Relaxed surfaces of Cs4AgI3 (Im-3m)

Miller indices refer to the conventional cell with roughly a = 9.2 Å. A slab's termination, or an adsorbate's site, needn't be the most stable one. Unless it was free, the lattice is the bulk crystal's, which may come from another functional.

A (110) slab (2 Ag, 8 Cs and 6 I atoms), relaxed in r2SCAN with the first 8 atoms held:
16
Lattice="7.938 0 0 -2.646 7.484 0 0 0 26.102" pbc="T T F"
Cs 1.323 1.871 11.431
I 5.292 1.871 11.431
I 0 5.613 11.431
Cs 3.969 5.613 11.431
Ag 0 0 14.671
Cs 3.969 0 14.671
Cs -1.323 3.742 14.671
I 2.646 3.742 14.671
I 0 0 8.175
Cs 3.969 0 8.25
Cs -1.323 3.742 8.25
Ag 2.646 3.742 8.298
Cs 1.317 1.863 17.806
Cs 3.975 5.621 17.806
I 5.315 1.855 17.893
I -0.023 5.629 17.893

A (211) slab (3 Ag, 12 Cs and 9 I atoms), relaxed in r2SCAN:
24
Lattice="7.938 0 0 0 12.9627 0 0 0 27.606" pbc="T T F"
I 0.54 3.212 8.096
Cs 4.55 3.191 8.237
Cs 1.391 0.078 10.108
Cs 1.406 6.385 10.101
I 5.402 6.458 10.058
Ag 5.378 0.08 10.187
I 2.748 3.237 11.944
I 2.467 9.706 11.885
Cs 6.42 9.719 11.941
Cs 6.717 3.274 11.963
I 0 0.008 13.803
Cs 3.969 0.006 13.803
Ag 0 6.508 13.803
Cs 3.969 6.479 13.803
Cs 1.221 3.274 15.643
I 5.19 3.237 15.662
Cs 1.518 9.719 15.665
I 5.471 9.706 15.721
Ag 2.56 0.08 17.419
Cs 6.547 0.078 17.498
Cs 6.532 6.385 17.505
I 2.536 6.458 17.548
Cs 3.388 3.191 19.369
I 7.398 3.212 19.51

A (110) slab (2 Ag, 8 Cs and 6 I atoms), relaxed in r2SCAN:
16
Lattice="7.938 0 0 -2.646 7.484 0 0 0 29.3427" pbc="T T F"
I -0.047 5.671 8.241
Cs 3.968 5.735 8.324
Cs -1.05 3.661 11.4
I 2.89 3.734 11.376
Cs 1.059 7.471 11.443
Ag 5.055 7.463 11.473
I 0.011 5.571 14.642
Cs 3.99 5.597 14.613
I 5.303 1.829 14.7
Cs 1.344 1.855 14.729
Ag 2.409 3.721 17.869
Cs 6.351 3.729 17.9
Cs 1.596 7.403 17.943
I -2.402 7.476 17.967
Cs 1.322 1.993 21.019
I 5.245 1.929 21.102

A (321) slab (5 Ag, 20 Cs and 15 I atoms), relaxed in r2SCAN with the first 16 atoms held:
40
Lattice="7.938 0 0 -2.646 19.8008 0 0 0 27.4037" pbc="T T F"
I 0 8.486 11.865
Cs 3.969 8.486 11.865
Cs -1.323 18.386 11.865
Ag 2.646 18.386 11.865
Cs 1.323 4.95 13.089
I 5.292 4.95 13.089
I 0 14.851 13.089
Cs 3.969 14.851 13.089
I 2.646 1.414 14.314
Cs 6.615 1.414 14.314
Cs 1.323 11.315 14.314
Ag 5.292 11.315 14.314
I 2.646 7.779 15.539
Cs 6.615 7.779 15.539
Cs 1.323 17.679 15.539
I 5.292 17.679 15.539
I 5.641 9.142 8.117
Cs 1.709 9.09 8.233
Cs 4.396 19.039 8.199
I 0.435 19.077 8.181
I 5.322 15.573 9.419
Ag 2.657 5.687 9.544
Cs 6.617 5.707 9.482
Cs 1.367 15.619 9.514
I -0.176 2.116 10.568
Cs 3.78 2.116 10.628
Cs -1.535 11.988 10.621
I 2.473 12.01 10.576
Ag 0.216 4.239 16.734
Cs 4.198 4.264 16.792
I 2.849 14.111 16.82
Cs -1.111 14.156 16.795
Cs 1.318 0.686 17.931
Cs 3.963 10.532 17.919
I 5.289 0.728 18.013
I -0.039 10.585 17.976
Cs 0.935 7.055 19.143
Ag -0.376 17.035 19.117
Cs 3.588 17.025 19.163
I 4.938 7.059 19.287

A (111) slab (4 Ag, 16 Cs and 12 I atoms), relaxed in r2SCAN with the first 12 atoms held:
32
Lattice="12.9627 0 0 6.4813 11.226 0 0 0 26.964" pbc="T T F"
Ag 0 0 12.159
I 6.481 0 12.159
I 3.241 5.613 12.159
I 9.722 5.613 12.159
Cs 3.241 1.871 13.482
Cs 9.722 1.871 13.482
Cs 6.481 7.484 13.482
Cs 12.963 7.484 13.482
Ag 6.481 3.742 14.805
I 12.963 3.742 14.805
I 9.722 9.355 14.805
I 16.203 9.355 14.805
Cs 16.155 5.641 8.378
Cs 6.495 11.218 8.42
I 3.071 1.975 9.315
I 6.306 7.579 9.315
I 9.902 1.767 9.448
Ag 13.163 7.368 9.544
Cs 6.684 3.625 10.727
Cs 9.925 9.238 10.745
Cs 12.832 3.821 10.914
Cs 16.069 9.428 10.914
Cs 3.444 5.495 16.049
Cs 6.628 11.141 16.05
Cs 6.306 0.177 16.212
Cs 9.481 5.676 16.212
I 3.12 1.958 17.545
I 6.346 7.545 17.545
Ag 13.247 7.32 17.577
I 9.901 1.767 17.676
Cs 13 3.762 18.596
Cs 16.205 9.313 18.596
